Relaxed structures from a DFT study of the reaction SiH3CH3(g) → SiH2CH3* + H* (dissociative adsorption) at the two atoms of one dimer (bare Si and bare Si) on clean Si(001)-2×1, with one P atom in the nearest like top site that isn't bonded to the site

They can include metastable forms and reference structures, such as a clean host or a free molecule. Learned potentials proposed many of the starting structures, and made any amorphous part.

A slab (CH38PSi112, net moment 1 μB), relaxed in r2SCAN+rVV10 with the first 64 atoms held:
152
Lattice="15.3748 0 0 0 15.3748 0 0 0 25" pbc="T T F"
H 1.922 0.789 6
H 5.766 0.789 6
H 9.609 0.789 6
H 13.453 0.789 6
H 1.922 3.055 6
H 5.766 3.055 6
H 9.609 3.055 6
H 13.453 3.055 6
H 1.922 4.633 6
H 5.766 4.633 6
H 9.609 4.633 6
H 13.453 4.633 6
H 1.922 6.899 6
H 5.766 6.899 6
H 9.609 6.899 6
H 13.453 6.899 6
H 1.922 8.476 6
H 5.766 8.476 6
H 9.609 8.476 6
H 13.453 8.476 6
H 1.922 10.742 6
H 5.766 10.742 6
H 9.609 10.742 6
H 13.453 10.742 6
H 1.922 12.32 6
H 5.766 12.32 6
H 9.609 12.32 6
H 13.453 12.32 6
H 1.922 14.586 6
H 5.766 14.586 6
H 9.609 14.586 6
H 13.453 14.586 6
Si 1.922 1.922 6.968
Si 5.766 1.922 6.968
Si 9.609 1.922 6.968
Si 13.453 1.922 6.968
Si 1.922 5.766 6.968
Si 5.766 5.766 6.968
Si 9.609 5.766 6.968
Si 13.453 5.766 6.968
Si 1.922 9.609 6.968
Si 5.766 9.609 6.968
Si 9.609 9.609 6.968
Si 13.453 9.609 6.968
Si 1.922 13.453 6.968
Si 5.766 13.453 6.968
Si 9.609 13.453 6.968
Si 13.453 13.453 6.968
Si 0 1.922 8.327
Si 3.844 1.922 8.327
Si 7.687 1.922 8.327
Si 11.531 1.922 8.327
Si 0 5.766 8.327
Si 3.844 5.766 8.327
Si 7.687 5.766 8.327
Si 11.531 5.766 8.327
Si 0 9.609 8.327
Si 3.844 9.609 8.327
Si 7.687 9.609 8.327
Si 11.531 9.609 8.327
Si 0 13.453 8.327
Si 3.844 13.453 8.327
Si 7.687 13.453 8.327
Si 11.531 13.453 8.327
Si 3.872 0.002 9.687
Si 7.633 0.001 9.687
Si 15.325 -0.001 9.683
Si 3.894 3.844 9.676
Si 7.647 3.844 9.668
Si 11.59 3.843 9.669
Si 15.364 3.843 9.682
Si 3.869 7.685 9.69
Si 7.631 7.687 9.688
Si 11.553 7.69 9.682
Si 15.323 7.688 9.681
Si 3.9 11.531 9.686
Si 7.671 11.531 9.693
Si 11.582 11.531 9.693
Si 15.355 11.532 9.692
Si 11.555 15.372 9.681
Si 1.949 3.844 10.95
Si 9.623 3.843 10.897
Si 1.9 7.689 10.947
Si 9.593 7.706 10.947
Si 1.905 15.369 10.944
Si 9.595 15.358 10.945
Si 1.947 11.531 10.953
Si 9.632 11.53 10.971
Si 5.774 3.844 11.13
Si 13.475 3.843 11.122
Si 13.431 7.701 11.133
Si 5.789 11.529 11.145
Si 13.431 15.362 11.135
Si 5.75 0.005 11.153
Si 5.749 7.682 11.155
Si 13.472 11.532 11.15
Si 9.579 1.932 12.212
Si 9.575 5.755 12.209
Si 1.937 1.916 12.261
Si 1.926 5.768 12.271
Si 1.913 9.607 12.275
Si 9.597 9.608 12.304
Si 1.92 13.455 12.278
Si 9.596 13.455 12.3
Si 13.487 1.924 12.521
Si 13.487 5.763 12.518
Si 5.769 1.941 12.554
Si 5.768 5.746 12.557
Si 5.755 9.608 12.557
Si 13.448 9.608 12.561
Si 5.757 13.452 12.553
Si 13.451 13.456 12.563
Si 11.425 1.891 13.721
Si 11.424 5.8 13.709
Si 0.128 1.807 13.789
Si 7.835 1.923 13.758
Si 3.74 2.025 13.806
Si 3.736 5.666 13.808
Si 7.835 5.76 13.761
Si 0.113 5.878 13.806
Si 0.101 9.505 13.806
Si 7.773 9.491 13.821
Si 3.727 9.715 13.805
Si 11.423 9.719 13.822
Si 3.734 13.349 13.809
Si 11.422 13.342 13.822
Si 0.106 13.563 13.808
Si 7.772 13.566 13.816
Si 2.859 0 14.543
Si 0.992 3.844 14.511
Si 2.848 7.691 14.54
Si 0.98 11.533 14.537
Si 10.499 3.849 14.616
Si 10.48 7.734 14.568
Si 8.631 11.528 14.578
Si 10.463 15.324 14.557
P 8.269 3.84 15.011
Si 8.246 0.072 15.223
Si 8.261 7.609 15.221
Si 0.628 0.003 15.27
Si 3.202 3.844 15.253
Si 0.62 7.691 15.271
Si 3.202 11.531 15.26
Si 10.866 11.531 15.251
H 13.707 2.765 16.039
H 10.98 4.021 16.299
H 13.867 4.316 16.886
C 13.52 3.285 16.981
H 11.104 1.891 17.412
Si 11.726 3.231 17.419
H 14.115 2.792 17.754
H 11.351 4.016 18.615

A slab (CH38PSi112, net moment 1 μB), relaxed in r2SCAN+rVV10 with the first 64 atoms held:
152
Lattice="15.3748 0 0 0 15.3748 0 0 0 25" pbc="T T F"
H 1.922 0.789 6
H 5.766 0.789 6
H 9.609 0.789 6
H 13.453 0.789 6
H 1.922 3.055 6
H 5.766 3.055 6
H 9.609 3.055 6
H 13.453 3.055 6
H 1.922 4.633 6
H 5.766 4.633 6
H 9.609 4.633 6
H 13.453 4.633 6
H 1.922 6.899 6
H 5.766 6.899 6
H 9.609 6.899 6
H 13.453 6.899 6
H 1.922 8.476 6
H 5.766 8.476 6
H 9.609 8.476 6
H 13.453 8.476 6
H 1.922 10.742 6
H 5.766 10.742 6
H 9.609 10.742 6
H 13.453 10.742 6
H 1.922 12.32 6
H 5.766 12.32 6
H 9.609 12.32 6
H 13.453 12.32 6
H 1.922 14.586 6
H 5.766 14.586 6
H 9.609 14.586 6
H 13.453 14.586 6
Si 1.922 1.922 6.968
Si 5.766 1.922 6.968
Si 9.609 1.922 6.968
Si 13.453 1.922 6.968
Si 1.922 5.766 6.968
Si 5.766 5.766 6.968
Si 9.609 5.766 6.968
Si 13.453 5.766 6.968
Si 1.922 9.609 6.968
Si 5.766 9.609 6.968
Si 9.609 9.609 6.968
Si 13.453 9.609 6.968
Si 1.922 13.453 6.968
Si 5.766 13.453 6.968
Si 9.609 13.453 6.968
Si 13.453 13.453 6.968
Si 0 1.922 8.327
Si 3.844 1.922 8.327
Si 7.687 1.922 8.327
Si 11.531 1.922 8.327
Si 0 5.766 8.327
Si 3.844 5.766 8.327
Si 7.687 5.766 8.327
Si 11.531 5.766 8.327
Si 0 9.609 8.327
Si 3.844 9.609 8.327
Si 7.687 9.609 8.327
Si 11.531 9.609 8.327
Si 0 13.453 8.327
Si 3.844 13.453 8.327
Si 7.687 13.453 8.327
Si 11.531 13.453 8.327
Si 3.871 0.002 9.692
Si 7.631 -0.001 9.688
Si 15.313 0 9.681
Si 3.904 3.844 9.678
Si 7.662 3.844 9.676
Si 11.593 3.844 9.674
Si 15.359 3.844 9.687
Si 3.872 7.686 9.691
Si 7.633 7.688 9.687
Si 11.55 7.688 9.682
Si 15.314 7.688 9.681
Si 3.907 11.531 9.681
Si 7.671 11.531 9.684
Si 11.59 11.531 9.683
Si 15.353 11.531 9.687
Si 11.545 15.373 9.685
Si 1.894 0.002 10.938
Si 1.954 3.846 10.943
Si 9.634 3.843 10.918
Si 1.896 7.688 10.938
Si 9.592 7.694 10.948
Si 1.951 11.531 10.938
Si 9.636 11.531 10.944
Si 9.587 15.362 10.955
Si 5.784 3.845 11.134
Si 13.475 3.845 11.135
Si 13.424 7.691 11.136
Si 5.793 11.531 11.14
Si 13.474 11.531 11.144
Si 13.422 15.372 11.137
Si 5.751 0.007 11.158
Si 5.752 7.681 11.157
Si 9.584 1.93 12.235
Si 9.583 5.757 12.236
Si 1.924 1.922 12.269
Si 1.923 5.769 12.27
Si 1.917 9.61 12.266
Si 9.61 9.611 12.27
Si 9.601 13.444 12.283
Si 1.914 13.453 12.263
Si 13.46 1.925 12.539
Si 13.459 5.765 12.54
Si 5.782 1.941 12.563
Si 5.782 5.747 12.564
Si 5.77 9.614 12.553
Si 13.434 9.606 12.552
Si 5.768 13.449 12.555
Si 13.432 13.456 12.551
Si 0.106 1.814 13.803
Si 7.842 1.948 13.779
Si 11.409 1.946 13.754
Si 3.744 2.031 13.806
Si 3.744 5.655 13.804
Si 7.841 5.748 13.782
Si 11.406 5.751 13.755
Si 0.105 5.875 13.804
Si 0.093 9.493 13.795
Si 7.811 9.51 13.783
Si 3.735 9.714 13.798
Si 11.412 9.743 13.817
Si 3.73 13.346 13.797
Si 11.411 13.317 13.819
Si 7.799 13.55 13.804
Si 0.091 13.565 13.793
Si 2.854 0.004 14.535
Si 0.985 3.844 14.537
Si 2.853 7.683 14.532
Si 10.49 7.737 14.538
Si 0.956 11.53 14.52
Si 10.498 15.331 14.53
Si 8.61 11.525 14.728
Si 10.578 3.848 14.87
P 8.286 3.847 15.034
Si 8.287 0.061 15.185
Si 8.273 7.64 15.191
Si 3.174 11.528 15.241
Si 3.206 3.844 15.259
Si 0.628 7.688 15.263
Si 10.939 11.53 15.327
Si 0.626 15.372 15.258
H 5.921 10.384 16.299
H 8.061 11.511 16.392
H 5.715 13.449 16.446
Si 6.706 11.306 17.143
C 5.976 12.985 17.399
H 6.674 13.64 17.921
H 5.062 12.894 17.99
H 7.175 10.648 18.383

A slab (CH38PSi112, net moment 1 μB), relaxed in r2SCAN+rVV10 with the first 64 atoms held:
152
Lattice="15.3748 0 0 0 15.3748 0 0 0 25" pbc="T T F"
H 1.922 0.789 6
H 5.766 0.789 6
H 9.609 0.789 6
H 13.453 0.789 6
H 1.922 3.055 6
H 5.766 3.055 6
H 9.609 3.055 6
H 13.453 3.055 6
H 1.922 4.633 6
H 5.766 4.633 6
H 9.609 4.633 6
H 13.453 4.633 6
H 1.922 6.899 6
H 5.766 6.899 6
H 9.609 6.899 6
H 13.453 6.899 6
H 1.922 8.476 6
H 5.766 8.476 6
H 9.609 8.476 6
H 13.453 8.476 6
H 1.922 10.742 6
H 5.766 10.742 6
H 9.609 10.742 6
H 13.453 10.742 6
H 1.922 12.32 6
H 5.766 12.32 6
H 9.609 12.32 6
H 13.453 12.32 6
H 1.922 14.586 6
H 5.766 14.586 6
H 9.609 14.586 6
H 13.453 14.586 6
Si 1.922 1.922 6.968
Si 5.766 1.922 6.968
Si 9.609 1.922 6.968
Si 13.453 1.922 6.968
Si 1.922 5.766 6.968
Si 5.766 5.766 6.968
Si 9.609 5.766 6.968
Si 13.453 5.766 6.968
Si 1.922 9.609 6.968
Si 5.766 9.609 6.968
Si 9.609 9.609 6.968
Si 13.453 9.609 6.968
Si 1.922 13.453 6.968
Si 5.766 13.453 6.968
Si 9.609 13.453 6.968
Si 13.453 13.453 6.968
Si 0 1.922 8.327
Si 3.844 1.922 8.327
Si 7.687 1.922 8.327
Si 11.531 1.922 8.327
Si 0 5.766 8.327
Si 3.844 5.766 8.327
Si 7.687 5.766 8.327
Si 11.531 5.766 8.327
Si 0 9.609 8.327
Si 3.844 9.609 8.327
Si 7.687 9.609 8.327
Si 11.531 9.609 8.327
Si 0 13.453 8.327
Si 3.844 13.453 8.327
Si 7.687 13.453 8.327
Si 11.531 13.453 8.327
Si 3.87 0.002 9.694
Si 7.629 0.001 9.684
Si 15.315 -0.001 9.68
Si 3.898 3.843 9.675
Si 7.662 3.843 9.676
Si 11.59 3.845 9.677
Si 15.35 3.845 9.688
Si 3.867 7.684 9.691
Si 7.638 7.686 9.682
Si 11.562 7.688 9.678
Si 15.313 7.687 9.682
Si 3.902 11.533 9.68
Si 7.672 11.533 9.685
Si 11.584 11.531 9.69
Si 15.346 11.53 9.691
Si 11.548 15.373 9.683
Si 1.948 3.842 10.938
Si 9.63 3.848 10.924
Si 1.893 7.687 10.942
Si 9.599 7.694 10.932
Si 1.947 11.53 10.939
Si 1.894 15.373 10.942
Si 9.584 15.37 10.944
Si 9.629 11.534 10.96
Si 5.781 3.836 11.126
Si 13.468 3.855 11.145
Si 5.756 7.678 11.145
Si 13.432 7.689 11.145
Si 5.791 11.54 11.134
Si 13.427 15.371 11.135
Si 5.752 0.008 11.159
Si 13.467 11.521 11.157
Si 9.589 1.93 12.233
Si 9.652 5.768 12.231
Si 1.926 1.922 12.267
Si 1.919 5.762 12.267
Si 1.917 9.61 12.269
Si 9.668 9.602 12.265
Si 1.92 13.45 12.269
Si 9.605 13.459 12.288
Si 13.462 1.923 12.533
Si 5.769 5.743 12.547
Si 5.751 9.612 12.531
Si 5.785 1.941 12.569
Si 13.427 5.77 12.562
Si 13.422 9.599 12.573
Si 5.771 13.453 12.562
Si 13.448 13.455 12.552
Si 11.416 1.958 13.749
Si 7.849 5.65 13.724
Si 7.799 9.591 13.741
Si 0.106 1.812 13.801
Si 7.852 1.94 13.779
Si 3.743 2.031 13.804
Si 3.738 5.648 13.801
Si 0.095 5.873 13.799
Si 11.387 5.873 13.805
Si 0.094 9.498 13.8
Si 11.396 9.567 13.84
Si 3.735 9.723 13.804
Si 3.736 13.344 13.805
Si 11.426 13.349 13.819
Si 0.102 13.556 13.803
Si 7.792 13.591 13.831
Si 2.856 0.001 14.535
Si 0.977 3.845 14.535
Si 2.859 7.685 14.524
Si 0.977 11.524 14.541
Si 10.498 15.355 14.548
Si 8.743 11.576 14.554
Si 8.712 7.635 14.712
Si 10.649 3.885 14.855
P 8.336 3.829 15.037
Si 8.282 0.083 15.227
Si 10.951 11.485 15.198
Si 3.202 3.84 15.263
Si 0.641 7.685 15.25
Si 11.004 7.7 15.283
Si 3.205 11.533 15.267
Si 0.632 15.373 15.258
H 7.813 7.839 16.216
H 5.851 5.504 16.448
H 5.123 7.008 17.051
C 5.864 6.233 17.26
H 8.657 5.984 17.538
Si 7.552 6.958 17.473
H 5.562 5.714 18.173
H 7.656 7.983 18.535
